Relaxed structures from a DFT study of the aqueous half-reaction [SbOCl2(OH)3]²⁻ + 2 H⁺ + 2 e⁻ ⇌ [SbCl2(OH)3]²⁻ + H2O

They can include metastable forms and fragments. Learned potentials proposed many of the starting structures.

A dissolved species (2 Cl, 3 H, 4 O and 1 Sb atoms, charge -2, singlet), relaxed in B3LYP-D4 in a continuum of water:
10
pbc="F F F"
Sb 0.381 -0.061 0.377
Cl -1.044 -1.009 2.292
Cl 0.788 -2.497 -0.363
O 1.354 0.591 -1.285
O -1.302 -0.221 -0.76
O -0.266 1.802 0.835
O 1.94 0.031 1.447
H -1.435 -1.157 -0.985
H 0.742 0.576 -2.038
H -1.157 1.945 0.479

A dissolved species (2 Cl, 3 H, 4 O and 1 Sb atoms, charge -2, singlet), relaxed in B3LYP-D4 in a continuum of water:
10
pbc="F F F"
Sb -0.266 -0.308 0.328
Cl 0.806 0.857 -1.756
Cl -1.336 -1.884 -1.354
O 0.74 1.114 1.374
O -1.018 -1.12 1.855
O -1.801 0.978 -0.023
O 1.393 -1.481 0.243
H 1.889 -1.277 -0.567
H -1.647 1.442 -0.863
H 1.24 1.679 0.763

A dissolved species with 12 outer waters (2 Cl, 27 H, 16 O and 1 Sb atoms, charge -2, singlet), relaxed in B3LYP-D4 in a continuum of water:
46
pbc="F F F"
Sb -0.751 -0.755 -0.371
Cl -1.815 -2.275 1.354
Cl 0.271 -2.829 -1.431
O -0.03 0.365 -1.878
O -2.404 -1.151 -1.502
O -1.727 0.804 0.439
O 0.825 -0.498 0.686
H -2.602 -2.118 -1.552
H -0.616 0.334 -2.663
H -2.678 0.816 0.199
O -4.389 0.46 -0.587
H -3.806 -0.235 -0.981
H -4.934 -0.009 0.062
O 3.171 -0.292 -0.626
H 3.319 0.676 -0.557
H 2.269 -0.41 -0.215
O 1.797 -2.087 2.505
H 1.51 -1.74 3.362
H 1.346 -1.5 1.812
O -2.021 0 -3.93
H -2.32 -0.467 -3.111
H -2.588 0.783 -3.992
O 1.034 2.877 -1.782
H 0.611 1.983 -1.767
H 0.44 3.463 -1.257
O -0.555 4.551 -0.218
H -0.63 3.996 0.604
H -0.04 5.327 0.048
O 3.21 2.506 -0.146
H 2.459 2.69 -0.764
H 2.759 2.271 0.696
O 1.664 1.604 1.999
H 1.296 0.803 1.505
H 2.065 1.25 2.807
O -0.785 2.871 1.9
H -1.192 2.121 1.397
H 0.124 2.535 2.076
O 0.588 -4.516 1.981
H -0.229 -4.161 1.592
H 1.085 -3.694 2.21
O 4.381 -1.437 1.613
H 3.541 -1.705 2.046
H 4.064 -1.009 0.784
O -2.773 -3.896 -1.747
H -3.132 -4.278 -0.93
H -1.81 -4.025 -1.671
